Relaxed surfaces of ZrN (Fm-3m)

Miller indices refer to the conventional cell with roughly a = 4.6 Å. A slab's termination, or an adsorbate's site, needn't be the most stable one. Unless it was free, the lattice is the bulk crystal's, which may come from another functional.

A (100) slab (6 N and 6 Zr atoms), relaxed in r2SCAN:
12
Lattice="3.2428 0 0 0 3.2428 0 0 0 26.465" pbc="T T F"
N 1.621 1.621 7.451
Zr 0 0 7.629
N 0 0 9.767
Zr 1.621 1.621 9.824
Zr 0 0 12.046
N 1.621 1.621 12.139
N 0 0 14.326
Zr 1.621 1.621 14.419
Zr 0 0 16.641
N 1.621 1.621 16.698
Zr 1.621 1.621 18.836
N 0 0 19.014

A (100) slab with Zr2 beyond the crystal's formula (5 N and 7 Zr atoms), relaxed in r2SCAN:
12
Lattice="3.2428 0 0 0 3.2428 0 0 0 28.758" pbc="T T F"
Zr 0 0 7.607
N 0 0 9.837
Zr 1.621 1.621 9.764
Zr 0 0 12.058
N 1.621 1.621 12.07
N 0 0 14.379
Zr 1.621 1.621 14.379
Zr 0 0 16.7
N 1.621 1.621 16.688
N 0 0 18.921
Zr 1.621 1.621 18.994
Zr 0 0 21.151
